Relaxed structures: amorphous SiO2/HfO2 with an oxide layer of 75% Zr and 25% V

Each slab has the added oxide between SiO2 below and HfO2 above. Learned potentials melted, quenched and relaxed it. DFT then relaxed only its middle, for up to 12 steps.

A slab (Hf24O113Si24V2Zr6), relaxed in r2SCAN:
169
Lattice="10.5 0 0 0 10.5 0 0 0 30" pbc="T T F"
O 0.84 8.941 5.496
O 9.098 7.178 5.738
O 5.346 7.885 5.815
O 3.725 9.862 5.759
O 6.382 10.398 5.95
O 8.989 4.465 6.001
O 1.665 0.791 6.063
O 8.192 1.866 6.156
O 2.261 3.598 6.227
O 4.191 5.452 6.191
O 6.791 5.821 6.216
Si 2.143 9.735 6.2
Si 9.937 8.491 6.275
Si 5.168 9.394 6.383
O 8.937 9.77 6.365
Si 8.383 5.905 6.485
Si 5.375 6.476 6.614
Si 7.77 0.373 6.664
Si 1.586 2.216 6.825
Si 9.028 3.075 6.852
O 0.037 2.566 7.031
Si 2.922 4.879 7.019
O 1.899 6.135 7.258
O 2.336 8.826 7.561
O 10.449 7.977 7.729
Si 1.474 7.513 8.038
O 5.347 9.317 8.011
O 8.534 5.994 8.11
O 2.355 1.893 8.211
O 5.153 6.781 8.211
O 7.542 0.557 8.259
O 8.458 3.424 8.35
O 3.437 4.273 8.45
Si 5.214 8.133 9.126
Si 8.52 4.809 9.221
Si 2.932 2.97 9.265
O 1.472 7.182 9.627
Si 8.346 0.963 9.758
O 9.761 1.871 9.913
O 9.941 4.602 9.942
O 3.859 8.326 9.937
O 6.464 8.09 10.136
O 4.044 2.284 10.192
O 1.615 3.273 10.158
O 7.295 4.935 10.239
Si 0.051 3.179 10.504
O 8.79 10.083 10.469
O 7.333 1.707 10.807
Si 1.06 7.325 11.191
O 10.162 8.102 11.344
Si 3.594 8.872 11.431
O 3.31 10.457 11.377
Si 3.819 1.475 11.581
Si 6.417 7.945 11.752
Si 9.173 9.287 11.841
Si 7.255 5.072 11.859
O 0.872 5.9 11.938
O 2.276 8.11 11.962
O 10.401 3.412 12.125
O 6.354 6.379 12.199
O 4.979 8.562 12.236
O 5.242 1.419 12.324
Si 6.762 2.022 12.303
O 8.74 5.435 12.345
O 7.74 8.642 12.36
O 2.763 2.255 12.495
O 6.705 3.67 12.475
Si 10.256 4.962 12.639
O 9.917 10.096 13.027
O 7.293 1.304 13.642
Si 2.612 2.386 14.11
O 10.387 5.122 14.256
O 1.248 1.656 14.52
O 2.798 3.901 14.611
O 5.231 5.72 14.7
O 5.759 9.236 14.674
O 4.002 1.734 14.753
Zr 0.183 0.044 14.858
Zr 5.747 0.7 15.023
O 7.933 6.339 14.989
Zr 6.018 7.387 15.317
Zr 4.66 3.986 15.411
O 9.069 9.125 15.494
O 1.725 9.515 15.511
V 9.311 5.603 15.561
O 6.314 2.699 15.783
O 8.869 4.112 16.32
O 7.33 0.356 16.456
O 9.839 1.026 16.598
O 10.133 6.734 16.558
Hf 8.014 2.317 16.839
O 4.612 7.743 16.801
V 8.217 9.353 16.869
O 4.606 0.162 16.975
O 7.247 7.906 16.975
Zr 3.05 9.268 16.987
O 4.424 4.542 17.207
O 9.491 9.286 18.141
O 1.945 0.076 18.282
O 1.815 8.185 18.268
O 6.744 2.24 18.487
Hf 0.004 7.303 18.492
Hf 0.086 0.876 18.579
O 9.21 2.57 18.551
Hf 5.6 7.661 18.641
O 1.234 2.549 18.741
O 1.251 5.634 18.701
O 9.238 5.662 18.706
O 6.576 5.817 18.664
O 6.741 9.529 18.733
O 4.218 2.373 18.874
Hf 5.164 0.579 18.974
Zr 5.071 4.314 19.059
O 4.167 9.114 19.095
Hf 10.445 4.114 19.199
O 4.197 6.359 19.416
O 9.063 0.59 20.056
O 9.123 7.677 20.13
Hf 2.383 9.489 20.088
Hf 2.67 2.315 20.204
Hf 7.854 2.344 20.229
Hf 7.892 5.855 20.206
Hf 2.486 5.855 20.26
Hf 7.996 9.364 20.275
O 3.716 0.566 20.48
O 3.626 4.139 20.472
O 1.14 0.582 20.618
O 6.495 4.064 20.635
O 9.005 4.059 20.622
O 6.563 7.645 20.616
O 6.514 0.698 20.687
O 1.445 7.647 20.694
O 1.199 4.139 20.771
O 2.403 2.369 22.346
O 7.651 2.381 22.337
O 2.405 5.875 22.344
O 7.655 5.867 22.337
O 2.401 9.372 22.345
O 7.649 9.368 22.336
O 5.125 2.374 22.532
O 10.377 2.374 22.532
O 5.128 5.872 22.53
O 10.38 5.875 22.536
O 5.124 9.374 22.533
O 10.375 9.374 22.531
Hf 0.994 0.623 22.827
Hf 6.241 0.624 22.82
Hf 0.997 4.123 22.828
Hf 6.248 4.123 22.823
Hf 0.996 7.624 22.829
Hf 6.244 7.623 22.819
Hf 3.662 2.371 23.927
Hf 8.909 2.373 23.921
Hf 3.665 5.871 23.925
Hf 8.909 5.871 23.923
Hf 3.659 9.371 23.928
Hf 8.908 9.371 23.92
O 2.368 0.622 24.299
O 7.618 0.624 24.285
O 10.058 0.623 24.349
O 2.373 4.125 24.297
O 7.621 4.125 24.298
O 2.371 7.624 24.301
O 4.813 7.622 24.349
O 7.619 7.62 24.289
O 4.811 0.623 24.352
O 4.815 4.122 24.35
O 10.062 4.121 24.351
O 10.06 7.624 24.353

A slab (Hf24O113Si24V2Zr6), relaxed in r2SCAN:
169
Lattice="10.5 0 0 0 10.5 0 0 0 29" pbc="T T F"
O 9.739 0.756 5.1
O 1.187 9.284 5.23
O 9.006 8.667 5.428
O 8.738 3.546 5.527
O 8.251 6.157 5.511
Si 10.173 9.781 5.686
O 3.973 8.956 5.829
O 6.047 0.08 5.945
O 2.245 6.961 5.887
Si 9.345 2.083 6.011
O 5.645 2.652 6.036
O 3.972 4.904 6.036
O 6.487 8.022 6.098
Si 2.411 8.58 6.101
Si 8.047 7.609 6.225
Si 8.325 4.835 6.448
Si 5.438 9.182 6.504
O 3.032 2.526 6.554
Si 6.451 1.424 6.748
O 0.265 2.458 6.677
Si 4.377 3.445 6.668
Si 2.793 5.747 6.815
O 8.058 1.578 6.871
Si 1.647 2.975 7.309
O 1.712 4.614 7.287
O 6.914 4.845 7.295
O 10.213 9.863 7.307
O 9.506 5.06 7.561
O 2.159 9.079 7.637
O 8.411 7.379 7.834
O 3.34 6.514 8.127
O 5.422 9.258 8.147
O 4.755 3.789 8.228
O 0.404 7.352 8.23
O 5.941 1.275 8.281
Si 0.667 8.96 8.251
Si 9.608 6.411 8.459
O 1.731 2.239 8.738
Si 6.05 4.673 8.676
O 5.616 6.216 9.058
Si 5.353 0.023 9.16
Si 4.121 6.661 9.516
O 3.783 0.14 9.619
O 1.173 9.416 9.738
O 9.337 6.043 9.962
O 10.308 3.51 10.056
O 6.693 4.116 10.091
O 3.669 8.105 10.11
Si 1.148 2.602 10.21
Si 2.779 9.466 10.214
O 6.329 10.313 10.443
O 3.726 5.623 10.684
O 2.234 3.528 10.902
Si 9.878 4.836 10.887
O 0.891 1.322 11.168
Si 7.036 4.695 11.607
O 6.538 6.252 11.64
Si 3.238 4.487 11.673
O 0.595 5.485 11.681
O 8.639 4.507 11.833
O 2.559 9.84 11.778
O 4.443 3.4 11.992
Si 6.517 10.265 12.055
Si 1.633 0.52 12.383
O 5.174 0.591 12.608
O 6.554 8.729 12.566
O 7.729 0.553 12.737
O 2.683 1.64 13.04
Si 6.443 7.168 12.982
V 4.335 2.023 13.053
O 6.612 4.093 13.06
O 2.671 5.105 13.069
Si 1.027 5.304 13.245
O 0.738 0.014 13.586
O 4.986 6.982 13.693
O 0.47 3.895 13.789
O 7.668 6.615 13.944
O 0.443 6.58 14.008
O 4.698 2.559 14.583
Zr 8.192 0.708 14.707
O 9.113 9.351 14.748
O 8.527 2.782 14.804
Zr 7.584 4.552 14.766
Zr 9.419 7.413 15.106
V 4.148 7.359 15.235
O 3.089 8.59 15.177
Zr 0.07 3.25 15.639
Zr 0.776 9.969 15.562
O 6.581 0.664 15.802
O 5.958 4.797 15.859
O 9.525 5.008 15.915
O 2.271 0.7 16.014
O 9.915 1.039 15.99
O 2.121 3.58 15.992
Hf 4.017 3.802 16.067
O 3.309 6.013 16.082
O 5.419 7.686 16.306
O 0.345 8.142 16.332
O 8.12 6.979 16.641
O 4.411 2.24 17.414
Zr 6.164 6.176 17.636
Hf 6.219 0.807 17.746
O 0.241 2.74 17.677
O 7.818 2.135 17.821
Hf 2.763 0.933 17.864
O 4.353 4.713 17.921
O 7.715 4.736 17.932
O 7.929 10.107 17.919
O 4.365 10.181 17.897
Hf 9.312 6.015 18.01
O 0.814 10.412 17.962
O 0.816 5.369 18.076
Hf 9.52 1.099 18.195
Hf 2.739 6.074 18.153
O 4.604 7.082 18.72
O 2.302 7.855 18.896
O 7.299 7.073 19.022
O 9.785 7.75 19.063
O 2.484 2.456 19.248
Hf 0.737 3.696 19.387
Hf 4.227 8.888 19.429
Hf 0.782 9.025 19.42
O 5.975 2.132 19.492
Hf 4.404 3.399 19.467
Hf 7.7 3.438 19.454
Hf 7.954 8.835 19.453
O 9.547 2.368 19.779
O 6.079 9.781 19.818
O 6.013 4.7 19.942
O 2.609 4.934 19.886
O 9.474 4.913 19.856
O 2.604 10.172 19.886
O 9.572 10.193 19.922
O 4.322 8.94 21.548
O 0.787 3.688 21.552
O 4.312 3.689 21.555
O 7.8 3.686 21.558
O 0.802 8.939 21.55
O 7.812 8.937 21.553
O 0.803 0.966 21.743
O 4.307 0.968 21.741
O 7.806 0.968 21.75
O 0.804 6.214 21.75
O 4.31 6.215 21.751
O 7.806 6.217 21.756
Hf 2.555 5.108 22.035
Hf 6.058 5.102 22.044
Hf 9.552 5.101 22.041
Hf 2.556 10.357 22.028
Hf 6.058 10.353 22.032
Hf 9.554 10.352 22.034
Hf 0.799 2.439 23.135
Hf 4.304 2.438 23.136
Hf 7.802 2.439 23.143
Hf 0.808 7.691 23.136
Hf 4.313 7.693 23.136
Hf 7.81 7.693 23.142
O 2.546 3.738 23.502
O 6.052 3.736 23.52
O 9.545 3.736 23.519
O 2.563 8.991 23.499
O 6.063 8.989 23.511
O 9.559 8.988 23.513
O 2.553 1.298 23.553
O 6.049 1.293 23.559
O 9.555 1.293 23.561
O 6.057 6.547 23.567
O 9.561 6.546 23.565
O 2.559 6.551 23.559

A slab (Hf24O113Si24V2Zr6), relaxed in r2SCAN:
169
Lattice="10.5 0 0 0 10.5 0 0 0 29" pbc="T T F"
O 8.508 2.124 5.139
O 0.157 7.94 5.107
O 2.84 7.321 5.189
O 8 7.351 5.15
O 0.565 1.267 5.294
O 2.162 9.77 5.304
O 5.884 2.443 5.379
O 5.411 6.386 5.354
O 3.276 1.653 5.51
O 7.429 4.682 5.508
O 9.048 9.944 5.505
Si 1.643 8.293 5.687
Si 9.534 1 5.772
Si 7.337 3.072 5.813
Si 6.974 6.236 5.826
Si 9.2 8.319 5.756
Si 1.981 0.748 5.919
Si 3.934 6.487 6.049
Si 4.66 1.943 6.329
O 3.195 5.057 6.274
O 4.979 0.571 7.144
O 1.437 8.235 7.284
O 9.583 1.3 7.376
O 7.467 2.858 7.421
O 4.41 3.12 7.418
O 7.012 6.582 7.427
O 9.196 7.953 7.359
O 4.149 7.168 7.49
O 1.915 0.639 7.565
Si 3.121 4.091 7.562
O 1.792 3.168 7.694
O 7.395 0.229 7.991
Si 8.22 1.629 8.179
Si 3.372 8.32 8.279
Si 5.835 0.018 8.397
Si 8.152 7.243 8.387
Si 1.863 1.843 8.656
O 4.688 9.291 8.657
O 3.263 5.048 8.835
O 8.975 6.074 9.209
O 3.152 1.686 9.628
O 7.32 8.023 9.57
O 5.663 1.019 9.699
O 0.609 1.956 9.672
O 8.346 1.995 9.707
O 1.051 5.98 9.685
O 2.924 7.677 9.676
Si 2.622 6.087 9.89
Si 10.115 5.729 10.314
Si 4.535 1.94 10.448
O 5.714 5.991 10.39
O 4.838 3.521 10.484
O 10.157 4.189 10.831
Si 6.48 7.35 10.816
Si 0.322 2.718 11.102
Si 8.101 1.719 11.259
Si 4.8 4.938 11.254
O 3.293 5.595 11.279
O 5.466 8.442 11.419
O 9.962 6.79 11.548
O 7.78 0.201 11.821
O 9.597 1.938 11.89
O 6.958 2.607 11.926
O 4.39 1.434 12.003
O 1.62 2.533 12.01
O 7.417 6.895 12.052
O 3.294 9.506 12.438
O 0.613 10.372 12.605
Hf 2.377 0.768 12.744
Si 8.873 6.918 12.727
O 5.301 4.858 12.8
Si 4.702 8.871 12.774
Zr 9.314 10.34 13.223
Zr 6.188 1.345 13.306
O 8.95 8.285 13.62
O 9.083 5.654 13.687
O 5.636 9.856 13.726
O 4.589 7.661 13.892
O 8.142 1.388 14.185
O 2.964 5.697 14.309
Zr 5.255 5.748 14.535
O 2.328 0.889 14.646
O 5.27 1.95 14.917
O 1.774 8.443 15.042
Si 8.841 5.179 15.208
O 7.231 4.737 15.258
O 6.719 7.333 15.32
O 9.462 10.099 15.299
V 2.315 6.811 15.359
O 9.627 3.797 15.467
Hf 5.225 8.602 15.765
Hf 9.159 1.94 15.911
Zr 8.413 8.472 15.872
O 9.209 6.479 16.17
Zr 1.938 10.228 16.173
O 4.022 10.162 16.229
O 4.999 4.748 16.256
O 3.833 7.081 16.304
O 6.776 9.861 16.314
O 0.464 1.183 16.534
O 1.27 6.102 16.463
O 7.282 2.287 16.564
Zr 5.517 1.041 16.653
V 6.441 3.945 16.808
O 5.293 2.773 17.79
O 9.249 8.598 17.771
O 5.333 8.161 17.913
O 1.847 8.432 17.864
O 9.396 2.59 17.988
O 2.036 3.359 18.047
O 7.253 4.647 18.023
Hf 0.119 6.935 18.05
O 2.247 0.431 18.223
Hf 0.79 1.897 18.415
Hf 3.567 7.054 18.39
O 4.948 0.407 18.74
O 9.554 5.639 18.976
O 4.145 5.392 19.148
O 1.751 6.166 19.06
O 7.308 0.177 19.462
Hf 8.976 3.874 19.491
Hf 5.756 9.228 19.548
O 0.103 0.271 19.632
Hf 5.537 2.089 19.624
Hf 2.488 4.373 19.604
Hf 1.776 9.521 19.579
Hf 8.931 9.538 19.628
O 0.21 8.207 19.992
O 3.712 8.415 19.993
O 7.29 2.916 20.132
O 0.33 3.141 20.097
O 7.395 8.189 20.109
O 3.773 2.76 20.179
O 2.047 4.189 21.746
O 5.544 4.196 21.744
O 9.045 4.19 21.741
O 2.048 9.437 21.745
O 5.545 9.444 21.742
O 9.042 9.44 21.742
O 2.045 1.66 21.938
O 5.544 1.667 21.936
O 9.046 1.663 21.938
O 2.044 6.91 21.939
O 5.545 6.918 21.942
O 9.045 6.912 21.933
Hf 0.296 2.777 22.227
Hf 3.794 2.78 22.227
Hf 7.295 2.781 22.225
Hf 0.295 8.026 22.224
Hf 3.793 8.029 22.229
Hf 7.295 8.031 22.225
Hf 2.044 0.19 23.329
Hf 5.544 0.194 23.326
Hf 9.043 0.192 23.327
Hf 2.044 5.44 23.331
Hf 5.544 5.444 23.33
Hf 9.044 5.443 23.325
O 0.294 4.147 23.699
O 3.796 4.148 23.702
O 7.295 4.149 23.699
O 0.293 9.396 23.696
O 3.796 9.398 23.703
O 7.295 9.399 23.7
O 0.294 1.338 23.757
O 3.794 1.34 23.753
O 7.293 1.341 23.751
O 0.292 6.589 23.754
O 3.792 6.59 23.757
O 7.297 6.591 23.752

A slab (Hf24O113Si24V2Zr6), relaxed in r2SCAN:
169
Lattice="10.5 0 0 0 10.5 0 0 0 30" pbc="T T F"
O 2.934 7.616 5.348
O 2.021 5.082 5.502
O 2.283 10.496 5.716
O 10.009 3.853 5.867
O 4.697 5.555 5.906
Si 3.159 6.142 6.032
O 1.854 2.555 6.122
O 7.084 4.106 6.123
Si 2.674 8.983 6.23
Si 1.091 3.98 6.3
O 6.705 0.15 6.481
Si 2.622 1.268 6.7
O 4.266 1.364 6.688
Si 8.585 3.684 6.713
O 9.384 10.019 6.677
Si 6.032 5.204 6.796
O 4.204 9.258 6.807
O 6.965 6.523 7.05
Si 5.177 0.056 7.087
O 8.49 2.088 7.057
O 1.292 8.655 7.062
Si 8.154 0.487 7.208
O 9.471 7.399 7.28
Si 10.236 8.835 7.473
O 2.877 6.383 7.619
O 1.141 4.42 7.866
O 8.774 4.814 7.894
Si 8.352 6.4 7.912
O 2.164 1.002 8.26
O 5.543 4.683 8.27
O 5.476 10.496 8.65
Si 2.068 5.465 8.683
O 8.065 0.122 8.786
O 4.167 2.655 9.082
O 10.206 9.215 9.053
O 8.044 6.759 9.408
Si 2.941 1.687 9.526
Si 4.651 4.146 9.478
O 3.241 4.922 9.664
O 1.127 6.315 9.688
Si 8.955 9.916 9.948
Si 5.284 0.208 10.259
O 1.822 2.551 10.276
O 3.693 0.611 10.461
O 6.352 1.344 10.73
O 5.522 4.304 10.809
O 8.994 0.729 10.943
Si 8.364 7.073 10.934
O 8.325 8.723 10.911
Si 0.801 6.152 11.271
O 5.436 9.551 11.387
O 7.87 3.266 11.495
O 9.808 6.674 11.508
Si 7.734 1.61 11.574
Si 1.519 3.106 11.746
O 0.906 4.589 11.685
O 7.362 6.035 11.703
Si 6.805 4.491 11.781
O 1.753 7.071 12.2
O 0.526 1.987 12.373
O 2.828 3.088 12.714
O 7.588 1.113 13.103
O 6.242 4.329 13.291
Zr 4.827 9.737 13.297
O 3.502 0.675 13.626
O 3.736 8.139 13.591
Si 2.248 7.533 13.661
Si 0.108 1.911 13.919
Si 2.992 2.148 14.044
O 9.591 3.15 14.117
O 10.018 0.504 14.445
O 1.282 8.592 14.422
O 2.285 6.174 14.602
O 7.187 7.149 14.636
O 6.118 10.007 14.745
O 1.502 2.134 14.803
Zr 7.762 0.568 15.056
O 4.015 2.838 15.052
Zr 5.632 3.938 15.07
O 7.011 2.49 15.43
O 8.862 9.093 15.355
O 9.566 6.031 15.488
V 8.418 7.39 15.602
O 4.731 5.83 15.727
Zr 8.761 3.728 15.768
Hf 0.337 9.559 15.819
Si 3.168 6.101 15.966
O 7.163 4.905 16.224
O 9.223 1.82 16.559
O 2.488 4.884 16.838
O 10.472 4.106 16.861
O 2.671 7.373 16.852
O 1.129 0.384 17.095
Zr 0.608 6.081 17.055
O 10.456 7.998 17.126
O 7.347 0.036 17.271
O 7.812 7.356 17.285
Hf 0.55 2.258 17.432
Zr 6.059 6.145 17.443
O 4.981 3.991 17.471
O 5.342 7.964 17.479
O 4.911 1.331 17.994
O 3.712 9.792 18.041
Hf 5.713 9.778 18.199
O 2.32 2.594 18.481
V 5.603 2.769 18.467
O 7.331 2.77 18.498
O 9.75 5.875 18.712
Hf 8.365 0.884 18.92
Hf 3.135 4.485 18.898
O 1.785 6.149 18.854
Hf 3.213 7.964 18.896
O 9.566 9.782 18.907
O 9.815 2.508 19.005
O 4.477 6.091 19.034
Hf 8.995 7.847 18.963
O 7.021 5.545 19.193
Hf 2.854 0.693 19.251
O 1.816 9.394 19.426
Hf 8.653 4.208 19.522
O 6.692 0.135 19.818
O 4.806 3.213 19.924
O 5.022 8.605 19.98
O 7.516 7.976 20.281
O 10.398 7.829 20.449
Hf 0.815 6.048 20.648
Hf 5.84 6.722 20.607
O 2.365 4.554 20.711
Hf 0.279 9.915 20.734
O 4.139 0.613 20.819
O 1.589 0.974 20.815
O 9.121 0.774 20.891
O 2.799 7.425 20.9
O 9.839 4.662 21.024
O 7.5 3.661 21.071
Hf 5.642 9.904 21.661
O 4.899 5.096 21.782
Hf 5.707 3.122 21.916
O 7.205 6.23 22.149
O 6.469 1.302 22.26
O 5.173 7.711 22.387
O 1.645 9.52 22.385
O 1.281 2.875 22.511
O 1.499 6.135 22.525
O 9.656 9.495 22.509
Hf 2.857 0.883 22.647
Hf 8.463 0.741 22.8
O 3.905 2.702 22.8
Hf 2.799 4.496 22.825
Hf 8.496 4.563 22.765
O 9.542 6.353 22.763
Hf 3.088 7.92 22.834
O 9.151 2.659 23.004
O 4.084 9.844 23.072
Hf 8.158 7.863 23.17
O 7.155 9.656 23.168
O 6.587 4.076 23.545
Hf 5.713 5.94 23.624
O 3.718 6.087 23.885
Hf 0.464 9.593 24.098
Hf 0.288 2.708 24.205
Hf 0.402 6.246 24.224
O 1.676 0.925 24.31
O 9.672 0.743 24.492
O 1.669 4.351 24.533
O 9.692 4.534 24.545
O 1.757 7.971 24.464
O 6.989 7.066 24.575
O 9.73 8.003 24.649

A slab (Hf24O113Si24V2Zr6), relaxed in r2SCAN:
169
Lattice="10.5 0 0 0 10.5 0 0 0 30" pbc="T T F"
O 0.076 7.246 5.422
O 2.615 6.814 5.598
O 3.907 4.44 6.003
O 7.717 6.801 5.952
O 5.443 2.107 6.089
O 6.523 4.466 6.14
O 1.752 9.341 6.064
O 3.986 0.092 6.248
O 5.176 6.732 6.24
Si 1.427 7.761 6.174
Si 3.738 6.014 6.431
Si 9.23 7.217 6.351
O 6.92 10.473 6.434
O 9.103 8.836 6.537
Si 5.208 3.607 6.566
Si 6.545 5.991 6.707
Si 5.449 0.635 6.768
Si 2.524 10.424 6.996
O 1.488 1.186 7.222
Si 8.323 10.082 7.205
O 9.348 0.839 7.407
O 10.342 3.313 7.436
O 9.539 5.99 7.396
O 1.266 7.563 7.791
Si 0.108 1.765 7.916
O 3.376 6.123 8.016
O 5.057 3.62 8.182
Si 10.142 4.735 8.216
O 5.37 0.556 8.388
O 6.45 5.825 8.358
O 2.964 9.984 8.515
O 7.96 9.428 8.631
O 1.083 5.178 8.827
Si 2.001 6.512 8.787
Si 5.653 4.68 9.245
Si 4.172 0.146 9.393
O 0.329 1.958 9.513
O 9.353 4.265 9.561
O 5.043 9.196 9.629
Si 6.678 9.401 9.777
O 8.427 1.939 10.237
O 4.509 5.312 10.226
Si 9.716 2.867 10.319
O 2.215 7.045 10.267
O 6.657 4.06 10.434
O 3.773 1.194 10.547
O 6.605 0.278 10.617
O 6.938 8.269 10.936
Si 7.718 1.096 11.403
O 0.94 5.199 11.704
Si 1.971 6.423 11.738
O 10.132 3.057 11.867
Si 4.651 5.389 11.851
Si 2.977 1.266 11.988
O 4.237 8.554 11.956
O 2.194 10.316 12.022
O 2.141 2.65 12.13
Si 6.661 3.693 12.07
Si 5.807 8.096 12.132
O 8.698 0.089 12.153
O 5.744 6.492 12.309
O 6.974 2.143 12.365
Si 0.957 3.753 12.501
O 5.101 3.975 12.473
O 3.243 5.777 12.472
O 1.692 7.77 12.596
Si 2.82 8.94 12.645
O 7.566 4.534 13.115
O 3.963 1.114 13.284
O 6.416 8.879 13.423
Zr 8.803 9.16 13.505
O 8.634 7.165 13.738
O 0.143 9.483 13.999
O 0.925 4.163 14.056
O 3.246 9.17 14.216
Si 3.699 0.226 14.624
Zr 7.699 5.759 14.685
O 5.985 6.784 15.207
O 2.267 0.602 15.299
O 8.066 9.831 15.287
Hf 6.373 8.693 15.519
O 4.985 0.142 15.579
Zr 0.782 5.503 15.607
O 2.656 6.16 15.762
Zr 0.876 9.529 15.778
O 0.219 7.501 15.924
O 9.139 5.003 15.958
O 10.475 1.063 16.077
O 3.579 2.582 16.111
O 7.067 1.666 16.2
O 8.038 7.548 16.504
Zr 1.695 2.117 16.617
Hf 8.616 0.734 16.847
O 0.846 3.895 16.847
Hf 5.236 1.966 16.889
O 6.297 3.964 16.944
Hf 3.677 7.194 17.037
O 2.503 8.939 17.094
O 5.392 8.587 17.266
O 9.927 9.424 17.3
V 9.452 7.714 17.405
Zr 9.537 4.215 18.014
O 10.47 6.183 18.052
O 8.853 2.269 18.269
O 5.135 5.976 18.283
O 1.606 1.121 18.392
O 7.587 0.002 18.504
O 4.651 0.729 18.472
V 5.976 4.402 18.507
O 4.564 3.329 18.561
O 2.718 6.651 18.589
O 7.804 5.04 18.785
O 8.773 7.845 18.985
Hf 5.858 9.528 19.053
Hf 2.331 9.674 19.06
O 0.287 3.717 19.506
O 4 8.702 19.604
O 6.506 2.871 19.812
O 1.043 8.447 19.779
Hf 1.024 6.494 19.945
Hf 7.948 1.428 20.019
Hf 4.418 6.744 20.148
O 6.33 7.949 20.125
Hf 4.497 1.973 20.194
Hf 1.127 2.081 20.248
Hf 7.839 6.546 20.202
O 2.85 2.974 20.479
O 2.743 0.428 20.626
O 6.17 0.396 20.65
O 9.798 0.894 20.6
O 6.047 5.5 20.647
O 9.704 5.866 20.691
O 2.745 5.765 20.764
O 0.976 1.647 22.315
O 4.467 1.647 22.314
O 7.973 1.642 22.312
O 0.979 6.894 22.296
O 4.462 6.895 22.297
O 7.972 6.889 22.294
O 0.974 4.365 22.508
O 4.474 4.366 22.508
O 7.974 4.36 22.498
O 0.977 9.619 22.498
O 4.472 9.619 22.498
O 7.974 9.615 22.491
Hf 2.724 0.238 22.795
Hf 6.225 0.232 22.79
Hf 9.726 0.232 22.791
Hf 2.724 5.482 22.786
Hf 6.225 5.476 22.782
Hf 9.724 5.476 22.782
Hf 0.974 2.895 23.902
Hf 4.474 2.896 23.901
Hf 7.974 2.893 23.898
Hf 0.976 8.142 23.882
Hf 4.472 8.144 23.883
Hf 7.975 8.141 23.877
O 6.222 6.848 24.248
O 9.725 6.845 24.25
O 2.723 1.6 24.277
O 6.224 1.597 24.268
O 9.724 1.595 24.27
O 2.724 4.044 24.321
O 6.227 4.042 24.32
O 9.721 4.04 24.319
O 2.723 6.85 24.261
O 2.724 9.292 24.314
O 6.226 9.288 24.309
O 9.723 9.285 24.307
